Relaxed point defects in BiTa2O6F (Imma)

Each is one defect in a periodic cell, named by the atoms that it adds and removes. Nearby atoms may have rearranged, and its site needn't be the most stable one. Unless it was free, the lattice is the bulk crystal's, which may come from another functional.

Bi in place of one O atom (Bi9F8O47Ta16, charge -2, atomic moments summing to 0.7 μB), loosely relaxed in r2SCAN:
80
Lattice="-7.3048 7.5104 0 -7.3048 -7.5104 0 -7.3048 0 10.4229" pbc="T T T"
Ta -10.989 -3.546 0.043
Ta -3.72 -3.51 0.055
Bi -14.414 0.023 0.064
O -10.953 -1.714 0.503
O -3.623 -1.744 0.54
F -7.051 -1.901 1.086
O -12.491 0.611 1.131
O -9.635 0.606 1.141
O -5.21 -4.143 1.207
O -2.18 0.559 1.222
O -9.64 3.34 1.24
F -6.971 5.747 1.207
O -9.516 -4.068 1.309
O -5.016 0.51 1.298
O -4.938 3.423 1.426
O -7.321 -5.563 1.715
O -7.328 1.865 1.91
Ta -9.149 -5.48 2.518
Ta -9.143 1.938 2.46
Ta -5.452 1.977 2.52
Ta -12.838 1.97 2.641
O -11.018 1.844 3.213
O -10.933 -5.688 3.257
O -16.085 0.439 3.845
O -13.368 0.512 3.799
O -8.858 0.454 3.832
O -8.517 -4.481 4.01
O -5.826 0.527 3.954
O -8.892 3.185 4.002
O -5.99 3.155 3.964
O -13.202 3.265 3.991
F -10.596 5.553 3.995
F -10.363 -2.178 4.056
O -14.641 -2.097 4.306
O -7.342 -1.795 4.302
Ta -14.671 -0.399 4.897
Bi -10.711 -0.306 4.897
Bi -10.737 -7.297 4.966
Ta -7.295 0.08 5.037
Ta -7.362 -3.427 5.1
Ta -7.289 3.593 5.242
Bi -10.743 3.697 5.218
O -7.398 1.808 5.856
O -16.142 -0.62 6.231
O -8.95 -0.472 6.219
F -10.742 1.681 6.172
O -13.378 -0.543 6.349
O -8.733 -3.131 6.44
O -8.897 4.189 6.39
O -6.283 -0.605 6.497
O -13.294 4.273 6.48
O -13.464 -3.243 6.615
O -11.061 -1.732 7.044
O -11.042 5.49 7.023
F -18.794 0.617 7.146
Bi -10.482 -4.931 7.264
Bi -14.96 1.809 7.599
Ta -12.827 -1.792 7.725
Ta -9.195 -1.666 7.731
Ta -12.8 5.697 7.736
Ta -16.5 -1.895 7.774
O -14.705 -1.75 8.553
O -14.722 5.641 8.557
O -17.076 -0.455 8.906
O -9.771 -3.133 8.965
O -9.592 -0.328 9.02
F -14.212 -5.605 9.141
O -16.854 -3.207 9.123
O -12.49 -0.399 9.13
O -12.554 -3.158 9.183
O -19.905 -0.475 9.188
O -12.517 4.323 9.189
O -18.28 2.023 9.604
O -10.86 2.04 9.848
Bi -14.662 3.756 9.871
F -13.353 1.982 10.005
Bi -14.452 0.086 10.124
Ta -18.312 0.17 10.278
Bi -14.458 -3.734 10.355
Ta -10.911 0.247 10.389

Bi in place of one Ta atom (Bi9F8O48Ta15, charge -2), loosely relaxed in r2SCAN:
80
Lattice="-7.3048 7.5104 0 -7.3048 -7.5104 0 -7.3048 0 10.4229" pbc="T T T"
Ta -10.892 -3.711 0.004
Ta -10.924 3.761 0.049
Bi -7.056 3.824 0.029
O -3.699 -1.873 0.542
O -10.992 -1.841 0.532
O -5.255 -4.15 1.094
O -12.57 0.437 1.071
O -7.653 -5.608 1.168
F -7.087 -1.92 1.153
O -5.257 0.497 1.227
F -7.056 5.723 1.163
O -5.239 3.277 1.254
O -2.488 0.394 1.442
O -9.655 0.497 1.384
O -9.621 3.282 1.401
O -9.789 -4.128 1.463
O -7.335 1.893 2.09
Ta -9.126 -5.63 2.501
Ta -9.22 1.861 2.65
Ta -5.457 1.88 2.614
Bi -13.066 1.883 2.724
O -10.925 -5.652 3.446
O -15.601 0.526 3.638
O -10.973 1.922 3.578
O -8.378 -4.311 3.712
O -13.079 -4.238 4.017
O -8.82 0.45 3.99
O -5.786 0.451 3.993
O -8.815 3.293 4.011
F -10.941 5.681 3.984
F -10.97 -1.952 4.071
O -12.888 0.084 4.086
O -12.912 3.661 4.153
O -14.639 -1.943 4.656
O -7.377 -1.861 4.653
Bi -11.008 3.71 5.109
Ta -14.573 -0.064 5.155
Bi -11.108 0.004 5.223
Ta -7.427 -0.032 5.215
Bi -3.999 -0.018 5.235
Ta -7.401 3.72 5.246
Ta -14.593 3.76 5.213
Bi -11.261 -3.783 5.28
O -14.496 1.848 5.65
O -7.287 1.853 5.768
O -16.001 -0.48 6.447
O -5.8 -0.531 6.417
F -11.275 1.901 6.43
F -11.306 -5.674 6.502
O -13.103 -3.272 6.454
O -8.732 -3.312 6.482
O -13.097 -0.459 6.527
O -15.939 -3.286 6.614
O -8.638 -0.491 6.608
O -13.217 4.198 6.614
O -10.949 -1.925 7.062
O -10.955 5.657 7.064
Ta -9.116 -1.957 7.834
Ta -12.77 -1.862 7.81
Ta -16.431 -1.804 7.809
Ta -12.774 5.585 7.804
O -14.596 -1.828 8.561
O -14.601 5.611 8.598
F -14.056 -5.613 8.968
O -12.394 -3.274 9.105
O -16.887 -3.235 9.121
O -19.726 -0.451 9.092
O -16.829 -0.45 9.137
O -9.63 -0.503 9.086
O -12.533 -0.463 9.224
O -16.81 4.228 9.182
F -14.326 1.905 9.282
O -12.524 4.244 9.262
O -18.202 1.901 9.856
O -10.946 1.897 9.893
Bi -14.325 -3.821 10.281
Bi -21.634 0.087 10.261
Ta -18.25 0.04 10.415
Bi -14.364 -0.037 10.406
Ta -10.91 -0.001 10.404

Bi in place of one Ta atom (Bi9F8O48Ta15, charge -1, atomic moments summing to 0.9 μB), loosely relaxed in r2SCAN:
80
Lattice="-7.3048 7.5104 0 -7.3048 -7.5104 0 -7.3048 0 10.4229" pbc="T T T"
Ta -10.876 -3.693 0.024
Ta -10.901 3.806 0.028
Bi -7.011 3.807 0.024
O -10.961 -1.834 0.525
O -3.68 -1.839 0.525
O -5.247 -4.108 1.144
O -12.554 0.392 1.091
F -7.021 -1.866 1.159
O -5.218 0.509 1.208
F -7.035 5.706 1.161
O -2.367 0.447 1.347
O -5.19 3.29 1.259
O -7.477 -5.617 1.401
O -9.629 -4.154 1.366
O -9.714 0.529 1.396
O -9.702 3.281 1.435
O -7.33 1.913 1.978
Ta -9.127 -5.63 2.555
Bi -12.904 1.865 2.644
Ta -9.173 1.876 2.647
Ta -5.468 1.871 2.614
O -10.939 -5.635 3.375
O -10.922 1.873 3.64
O -15.721 0.509 3.72
O -8.489 -4.298 3.803
O -8.755 0.423 3.924
O -13.096 -4.254 4.013
F -11.131 -1.946 4.039
O -12.962 0.188 4.036
O -5.786 0.456 3.977
O -8.786 3.294 3.988
F -11.126 5.627 4.026
O -12.981 3.506 4.086
O -14.621 -1.94 4.675
O -7.327 -1.903 4.676
Ta -14.632 -0.075 5.181
Ta -7.411 -0.059 5.188
Bi -11.134 0.009 5.186
Bi -11.117 3.685 5.187
Bi -11.286 -3.784 5.272
Bi -3.986 -0.033 5.257
Ta -14.638 3.707 5.255
Ta -7.409 3.693 5.251
O -14.525 1.832 5.72
O -7.311 1.836 5.769
O -5.799 -0.514 6.422
F -11.331 -5.671 6.487
O -13.108 -3.297 6.465
O -8.703 -3.326 6.531
O -16.042 -0.474 6.45
O -13.08 -0.499 6.464
F -11.309 1.844 6.456
O -13.105 4.202 6.526
O -15.965 -3.285 6.598
O -8.676 -0.513 6.552
O -10.954 -1.971 7.073
O -10.96 5.702 7.067
Ta -12.771 -1.874 7.808
Ta -9.123 -1.924 7.83
Ta -16.431 -1.829 7.815
Ta -12.777 5.602 7.811
O -14.598 -1.818 8.559
O -14.597 5.626 8.576
F -14.127 -5.591 9.069
O -16.906 -3.23 9.093
O -9.615 -0.477 9.059
O -19.743 -0.448 9.11
O -16.805 -0.431 9.131
O -12.447 -3.261 9.157
O -12.506 -0.449 9.181
F -14.272 1.921 9.233
O -16.789 4.239 9.196
O -12.512 4.253 9.241
O -18.237 1.921 9.857
O -10.954 1.919 9.87
Bi -21.645 0.064 10.302
Bi -14.349 -3.782 10.364
Bi -14.323 -0.014 10.365
Ta -10.89 0.046 10.384
Ta -18.21 0.058 10.375
